Relaxed surfaces of VNaCu2O4 (I-42m)

Miller indices refer to the conventional cell with roughly a = 4.9 Å, c = 8.2 Å. A slab's termination, or an adsorbate's site, needn't be the most stable one. Unless it was free, the lattice is the bulk crystal's, which may come from another functional.

A (001) slab (6 Cu, 3 Na, 12 O and 3 V atoms), relaxed in r2SCAN+rVV10+U:
24
Lattice="4.9296 0 0 0 4.9296 0 0 0 26.8113" pbc="T T F"
Cu 0 2.465 8.036
O 3.914 0.988 8.393
O 1.015 3.942 8.393
V 0 0 9.383
Na 2.465 2.465 9.464
O 1.005 0.987 10.401
O 3.925 3.943 10.401
Cu 2.465 0 11.416
Cu 0 2.465 11.4
O 3.472 1.463 12.411
O 1.458 3.467 12.411
Na 0 0 13.406
V 2.465 2.465 13.406
O 1.458 1.463 14.4
O 3.472 3.467 14.4
Cu 2.465 0 15.396
Cu 0 2.465 15.411
O 3.925 0.987 16.411
O 1.005 3.943 16.411
Na 2.465 2.465 17.347
V 0 0 17.428
O 1.015 0.988 18.418
O 3.914 3.942 18.418
Cu 0 2.465 18.775

A (001) slab (6 Cu, 3 Na, 12 O and 3 V atoms), relaxed in r2SCAN+rVV10+U with the first 8 atoms held:
24
Lattice="4.9296 0 0 0 4.9296 0 0 0 25.8048" pbc="T T F"
Cu 2.465 0 11.407
Cu 0 2.465 11.407
O 3.924 1.006 12.414
O 1.006 3.924 12.414
V 0 0 13.406
Na 2.465 2.465 13.406
O 1.006 1.006 14.398
O 3.924 3.924 14.398
Cu 2.465 0 7.757
Cu 0 2.465 7.757
O 3.489 1.441 8.246
O 1.441 3.489 8.246
V 2.465 2.465 9.355
Na 0 0 9.624
O 1.479 1.479 10.361
O 3.45 3.45 10.361
Cu 2.465 0 15.61
Cu 0 2.465 15.61
O 3.514 1.416 16.273
O 1.416 3.514 16.273
V 2.465 2.465 17.326
Na 0 0 17.977
O 1.513 1.513 18.255
O 3.417 3.417 18.255

A (101) slab (12 Cu, 6 Na, 24 O and 6 V atoms), relaxed in r2SCAN+rVV10+U with the first 18 atoms held:
48
Lattice="4.9296 0 0 0 9.3919 0 0 0 27.4079" pbc="T T F"
Na 0 0.815 11.606
Na 2.465 5.511 11.606
O 1.006 3.9 12.327
O 3.47 8.596 12.327
Cu 2.465 2.516 12.655
Cu 0 7.212 12.655
O 1.459 0.893 13.369
O 3.924 5.589 13.369
V 0 4.217 13.704
V 2.465 8.913 13.704
O 3.924 2.845 14.039
O 1.459 7.541 14.039
Cu 0 1.222 14.753
Cu 2.465 5.918 14.753
O 1.006 4.534 15.081
O 3.47 9.23 15.081
Na 2.465 2.923 15.802
Na 0 7.619 15.802
Na 4.734 4.042 7.755
O 0.793 6.286 8.009
O 3.547 2.045 8.144
Cu 4.709 0.61 8.723
Cu 2.322 5.57 8.795
O 3.975 8.207 9.138
O 1.456 3.549 9.202
V 4.894 6.797 9.428
V 2.463 2.173 9.468
O 1.479 0.752 9.735
O 3.886 5.381 9.806
Cu 2.461 8.493 10.463
Cu 4.926 3.747 10.613
O 0.993 7.091 10.809
O 3.433 2.418 10.895
O 3.433 6.016 16.513
O 0.993 1.343 16.599
Cu 4.926 4.687 16.795
Cu 2.461 9.333 16.945
O 3.886 3.053 17.602
O 1.479 7.682 17.673
V 2.463 6.262 17.939
V 4.894 1.637 17.98
O 1.456 4.885 18.206
O 3.975 0.227 18.27
Cu 2.322 2.864 18.613
Cu 4.709 7.824 18.685
O 3.547 6.389 19.264
O 0.793 2.148 19.399
Na 4.734 4.392 19.653

A (100) slab (10 Cu, 5 Na, 20 O and 5 V atoms), relaxed in r2SCAN+rVV10+U:
40
Lattice="4.9296 0 0 0 7.9942 0 0 0 26.6903" pbc="T T F"
O 4.094 1.152 7.459
O 0.836 6.843 7.459
Na 0 3.997 8.28
V 0 0 8.394
Cu 2.593 1.482 8.544
Cu 2.337 6.512 8.544
O 1.035 0.958 9.476
O 3.894 7.036 9.476
O 3.483 3.053 9.796
O 1.446 4.941 9.796
V 2.465 3.997 10.83
Cu 4.877 2.036 10.851
Cu 0.052 5.958 10.851
Na 2.465 0 11.013
O 1.474 2.989 11.841
O 3.456 5.005 11.841
O 3.935 1.015 12.356
O 0.995 6.979 12.356
V 0 0 13.345
Cu 2.465 2.075 13.345
Na 0 3.997 13.345
Cu 2.465 5.92 13.345
O 0.995 1.015 14.334
O 3.935 6.979 14.334
O 3.456 2.989 14.849
O 1.474 5.005 14.849
Na 2.465 0 15.678
Cu 0.052 2.036 15.84
Cu 4.877 5.958 15.84
V 2.465 3.997 15.86
O 1.446 3.053 16.895
O 3.483 4.941 16.895
O 3.894 0.958 17.214
O 1.035 7.036 17.214
Cu 2.337 1.482 18.146
Cu 2.593 6.512 18.146
V 0 0 18.296
Na 0 3.997 18.41
O 0.836 1.152 19.231
O 4.094 6.843 19.231

A (112) slab (8 Cu, 4 Na, 16 O and 4 V atoms), relaxed in r2SCAN+rVV10+U with the first 12 atoms held:
32
Lattice="5.3035 0 0 0 6.9715 0 0 0 25.0772" pbc="T T F"
V 0.721 0 10.689
Cu 3.373 1.743 10.689
Na 0.721 3.486 10.689
Cu 3.373 5.229 10.689
O 0.535 0 12.413
O 2.986 2.064 12.664
O 2.986 4.908 12.664
O 0.113 3.486 12.897
Na 3.734 0 13.316
Cu 1.082 1.743 13.316
V 3.734 3.486 13.316
Cu 1.082 5.229 13.316
O 2.403 2.031 7.474
O 2.403 4.94 7.474
O 4.77 3.486 7.703
Na 3.195 0 8.027
V 3.102 3.486 8.071
Cu 0.675 2.005 8.262
Cu 0.675 4.966 8.262
O 2.871 3.486 9.82
O 5.262 1.404 9.99
O 5.262 5.568 9.99
O 2.409 0 10.294
O 3.645 3.486 15.082
O 1.051 1.48 15.359
O 1.051 5.491 15.359
Cu 4.409 1.723 15.517
Cu 4.409 5.248 15.517
O 3.493 0 15.556
V 1.777 0 16.02
Na 1.66 3.486 16.209
O 1.638 0 17.618
